Relaxed structures: Pnma SnS(100) on I-42d MgSiAs2(100)

7 cells of SnS(100) on 2 of MgSiAs2(100), with [011] along [010]; the film is strained by +3.9% and −1.2% in the plane and −0.9% along its normal. The learned potential PET-MAD placed the film on the substrate, for up to three pairs of terminations. DFT then relaxed up to 6 Å on each side of the interface, with the rest of the substrate held and the rest of the film rigid, and the same atoms of each slab alone.

The strained slab of Pnma SnS(100) alone (56 S and 56 Sn atoms), relaxed in r2SCAN+rVV10:
112
Lattice="5.9008 0 0 0 21.3394 0 0 0 33.6" pbc="T T F"
Sn 3.738 0.663 7.038
Sn 1.208 3.712 7.038
Sn 4.579 6.761 7.038
Sn 2.05 9.809 7.039
Sn 5.422 12.858 7.039
Sn 2.893 15.906 7.039
Sn 0.365 18.954 7.038
S 0.422 0.243 7.396
S 3.793 3.292 7.396
S 1.264 6.341 7.396
S 4.636 9.389 7.396
S 2.107 12.438 7.396
S 5.478 15.487 7.396
S 2.95 18.534 7.396
S 3.377 0.257 9.579
S 0.848 3.306 9.579
S 4.22 6.354 9.579
S 1.69 9.403 9.579
S 5.062 12.452 9.579
S 2.533 15.499 9.58
S 0.005 18.548 9.579
Sn 0.799 0.667 9.944
Sn 4.171 3.715 9.945
Sn 1.642 6.764 9.945
Sn 5.014 9.813 9.945
Sn 2.485 12.86 9.945
Sn 5.856 15.909 9.945
Sn 3.328 18.957 9.945
Sn 4.544 1.424 12.565
Sn 2.015 4.473 12.565
Sn 5.387 7.521 12.565
Sn 2.858 10.57 12.565
Sn 0.329 13.618 12.565
Sn 3.701 16.667 12.565
Sn 1.172 19.715 12.565
S 1.973 1.842 12.924
S 5.345 4.89 12.924
S 2.816 7.939 12.924
S 0.287 10.987 12.924
S 3.659 14.036 12.924
S 1.13 17.084 12.924
S 4.502 20.133 12.924
S 4.922 1.84 15.148
S 2.393 4.888 15.148
S 5.765 7.937 15.148
S 3.236 10.986 15.148
S 0.707 14.034 15.148
S 4.079 17.082 15.148
S 1.55 20.131 15.148
Sn 1.591 1.424 15.505
Sn 4.963 4.473 15.505
Sn 2.434 7.521 15.505
Sn 5.806 10.57 15.505
Sn 3.277 13.618 15.505
Sn 0.748 16.667 15.505
Sn 4.12 19.715 15.505
Sn 3.74 0.703 18.101
Sn 1.211 3.751 18.101
Sn 4.583 6.8 18.101
Sn 2.054 9.848 18.101
Sn 5.426 12.896 18.101
Sn 2.897 15.945 18.101
Sn 0.368 18.994 18.101
S 0.41 0.279 18.463
S 3.782 3.328 18.463
S 1.253 6.376 18.463
S 4.625 9.425 18.463
S 2.096 12.473 18.463
S 5.468 15.522 18.463
S 2.939 18.57 18.463
S 3.362 0.279 20.68
S 0.833 3.327 20.68
S 4.205 6.376 20.68
S 1.676 9.424 20.68
S 5.048 12.473 20.68
S 2.519 15.521 20.68
S 5.891 18.57 20.68
Sn 0.791 0.7 21.043
Sn 4.162 3.749 21.043
Sn 1.633 6.797 21.043
Sn 5.005 9.846 21.043
Sn 2.476 12.894 21.043
Sn 5.848 15.943 21.043
Sn 3.319 18.991 21.043
Sn 4.542 1.476 23.669
Sn 2.013 4.524 23.669
Sn 5.385 7.573 23.669
Sn 2.856 10.621 23.669
Sn 0.327 13.67 23.669
Sn 3.699 16.718 23.669
Sn 1.17 19.767 23.669
S 1.965 1.881 24.022
S 5.337 4.93 24.022
S 2.808 7.978 24.022
S 0.279 11.027 24.022
S 3.651 14.075 24.022
S 1.122 17.124 24.022
S 4.494 20.172 24.022
S 4.923 1.895 26.211
S 2.394 4.944 26.211
S 5.766 7.992 26.211
S 3.237 11.041 26.211
S 0.709 14.089 26.211
S 4.08 17.138 26.211
S 1.551 20.186 26.211
Sn 1.608 1.481 26.576
Sn 4.98 4.529 26.576
Sn 2.451 7.578 26.576
Sn 5.823 10.626 26.576
Sn 3.294 13.675 26.576
Sn 0.765 16.723 26.576
Sn 4.137 19.772 26.576

The interface (64 As, 32 Mg, 56 S, 32 Si and 56 Sn atoms), relaxed in r2SCAN+rVV10:
240
Lattice="5.9008 0 0 0 21.3394 0 0 0 60.48" pbc="T T F"
As 1.778 7.577 7.764
As 1.778 18.247 7.764
As 3.775 9.164 8.018
As 3.775 19.834 8.018
Si 5.88 8.213 9.332
Si 5.88 18.883 9.332
Si 2.552 0.045 9.387
Si 2.552 10.715 9.387
Mg 2.563 5.86 9.524
Mg 2.563 16.529 9.524
Mg 0.601 1.802 9.705
Mg 0.601 12.471 9.705
As 4.123 1.326 10.676
As 4.724 6.591 10.673
As 4.123 11.996 10.676
As 4.724 17.261 10.673
As 1.255 9.426 10.896
As 1.255 20.096 10.896
As 1.462 3.968 10.962
As 1.462 14.637 10.962
Si 2.983 2.676 12.249
Si 2.983 13.346 12.249
Si 5.893 5.321 12.267
Mg 2.996 7.977 12.253
Si 5.893 15.99 12.267
Mg 2.996 18.647 12.253
Mg 5.717 0.164 12.418
Mg 5.717 10.833 12.418
As 4.426 4.001 13.541
As 4.426 14.671 13.541
As 1.688 1.334 13.754
As 1.262 6.669 13.754
As 1.688 12.003 13.754
As 1.262 17.338 13.754
As 4.426 9.336 13.967
As 4.426 20.006 13.967
Si 2.95 0 15.229
Mg 0 2.667 15.229
Mg 2.95 5.335 15.229
Si 0 8.002 15.229
Si 2.95 10.67 15.229
Mg 0 13.337 15.229
Mg 2.95 16.005 15.229
Si 0 18.672 15.229
As 1.475 9.336 16.492
As 1.475 20.006 16.492
As 4.213 1.334 16.705
As 4.638 6.669 16.705
As 4.213 12.003 16.705
As 4.638 17.338 16.705
As 1.475 4.001 16.917
As 1.475 14.671 16.917
Mg 0 0 18.18
Si 2.95 2.667 18.18
Si 0 5.335 18.18
Mg 2.95 8.002 18.18
Mg 0 10.67 18.18
Si 2.95 13.337 18.18
Si 0 16.005 18.18
Mg 2.95 18.672 18.18
As 4.426 4.001 19.442
As 4.426 14.671 19.442
As 1.688 1.334 19.655
As 1.262 6.669 19.655
As 1.688 12.003 19.655
As 1.262 17.338 19.655
As 4.426 9.336 19.868
As 4.426 20.006 19.868
Si 2.95 0 21.13
Mg 0 2.667 21.13
Mg 2.95 5.335 21.13
Si 0 8.002 21.13
Si 2.95 10.67 21.13
Mg 0 13.337 21.13
Mg 2.95 16.005 21.13
Si 0 18.672 21.13
As 1.475 9.336 22.393
As 1.475 20.006 22.393
As 4.213 1.334 22.605
As 4.638 6.669 22.605
As 4.213 12.003 22.605
As 4.638 17.338 22.605
As 1.475 4.001 22.818
As 1.475 14.671 22.818
Mg 0 0 24.081
Si 2.95 2.667 24.081
Si 0 5.335 24.081
Mg 2.95 8.002 24.081
Mg 0 10.67 24.081
Si 2.95 13.337 24.081
Si 0 16.005 24.081
Mg 2.95 18.672 24.081
As 4.426 4.001 25.343
As 4.426 14.671 25.343
As 1.688 1.334 25.556
As 1.262 6.669 25.556
As 1.688 12.003 25.556
As 1.262 17.338 25.556
As 4.424 9.387 25.723
As 4.397 20.01 25.765
Mg 3.124 5.537 26.943
Mg 5.804 2.528 26.96
Si 0.025 8.116 26.987
Mg 0.011 13.33 26.987
Mg 3.033 16.087 27.001
Si 2.942 10.623 27.05
Si 5.825 18.674 27.053
Si 2.921 21.295 27.061
As 1.483 4.042 28.253
As 1.618 9.165 28.374
As 1.432 19.937 28.354
As 4.701 6.894 28.539
As 4.257 11.977 28.484
As 4.244 1.195 28.563
As 1.528 14.713 28.575
As 4.587 17.422 28.643
Si 3.02 2.904 29.616
Si 0.284 5.497 29.725
Mg 0.29 10.878 29.827
Si 3.058 13.495 29.854
Si 0.304 16.252 29.951
Mg 0.115 0.059 30.103
Mg 2.352 18.176 30.103
Mg 2.656 6.577 30.2
As 4.304 4.493 30.801
As 4.944 14.458 31.029
As 1.396 2.095 31.051
As 2.356 11.757 31.274
S 2.708 19.525 32.24
Sn 5.242 18.722 32.285
Sn 3.982 16.021 32.924
Sn 2.829 1.324 33.036
S 5.185 0.721 33.126
Sn 5.663 3.82 33.094
Sn 4.834 9.684 33.131
Sn 2.175 6.784 33.278
Sn 1.264 12.968 33.274
S 1.449 15.491 33.275
S 5.512 6.642 33.531
S 2.273 9.394 33.613
S 4.809 12.341 33.662
S 3.04 3.697 33.835
S 5.886 18.637 34.838
Sn 2.516 19.161 34.816
S 2.212 0.38 35.266
S 4.332 15.393 35.386
S 5.214 9.478 35.71
S 1.884 12.507 35.663
Sn 5.559 0.891 35.808
S 2.587 6.483 35.833
Sn 0.784 16.289 35.789
S 0.057 3.424 36.034
Sn 5.204 6.816 36.084
Sn 1.868 9.811 36.124
Sn 4.453 12.844 36.147
Sn 2.571 3.837 36.349
Sn 2.305 1.494 38.74
Sn 4.834 4.543 38.74
Sn 1.462 7.591 38.74
Sn 3.991 10.64 38.74
Sn 0.619 13.688 38.74
Sn 3.148 16.737 38.74
Sn 5.677 19.785 38.74
S 4.876 1.911 39.099
S 1.504 4.96 39.099
S 4.033 8.008 39.099
S 0.661 11.057 39.099
S 3.19 14.105 39.099
S 5.719 17.154 39.099
S 2.347 20.202 39.099
S 1.928 1.91 41.323
S 4.457 4.958 41.323
S 1.085 8.007 41.323
S 3.614 11.055 41.323
S 0.242 14.104 41.323
S 2.771 17.152 41.323
S 5.3 20.201 41.323
Sn 5.258 1.494 41.68
Sn 1.887 4.543 41.68
Sn 4.415 7.591 41.68
Sn 1.044 10.639 41.68
Sn 3.572 13.688 41.68
Sn 0.201 16.736 41.68
Sn 2.729 19.785 41.68
Sn 3.109 0.772 44.276
Sn 5.638 3.821 44.276
Sn 2.266 6.869 44.276
Sn 4.795 9.918 44.276
Sn 1.423 12.966 44.276
Sn 3.952 16.015 44.276
Sn 0.58 19.063 44.276
S 0.539 0.349 44.638
S 3.068 3.398 44.638
S 5.597 6.446 44.638
S 2.225 9.495 44.638
S 4.754 12.543 44.638
S 1.382 15.591 44.638
S 3.911 18.64 44.638
S 3.488 0.348 46.855
S 0.116 3.397 46.855
S 2.645 6.445 46.855
S 5.174 9.494 46.855
S 1.802 12.542 46.855
S 4.331 15.591 46.855
S 0.959 18.639 46.855
Sn 0.158 0.77 47.218
Sn 2.687 3.819 47.218
Sn 5.216 6.867 47.218
Sn 1.844 9.916 47.218
Sn 4.373 12.964 47.218
Sn 1.001 16.013 47.218
Sn 3.53 19.061 47.218
Sn 2.307 1.546 49.844
Sn 4.836 4.594 49.844
Sn 1.464 7.643 49.844
Sn 3.993 10.691 49.844
Sn 0.621 13.739 49.844
Sn 3.15 16.788 49.844
Sn 5.679 19.836 49.844
S 4.885 1.951 50.198
S 1.513 5 50.198
S 4.042 8.048 50.198
S 0.67 11.096 50.198
S 3.199 14.145 50.198
S 5.728 17.193 50.198
S 2.356 20.242 50.198
S 1.926 1.965 52.386
S 4.455 5.014 52.386
S 1.083 8.062 52.386
S 3.612 11.111 52.386
S 0.24 14.159 52.386
S 2.769 17.208 52.386
S 5.298 20.256 52.386
Sn 5.241 1.551 52.751
Sn 1.869 4.599 52.751
Sn 4.398 7.648 52.751
Sn 1.026 10.696 52.751
Sn 3.555 13.745 52.751
Sn 0.183 16.793 52.751
Sn 2.712 19.842 52.751
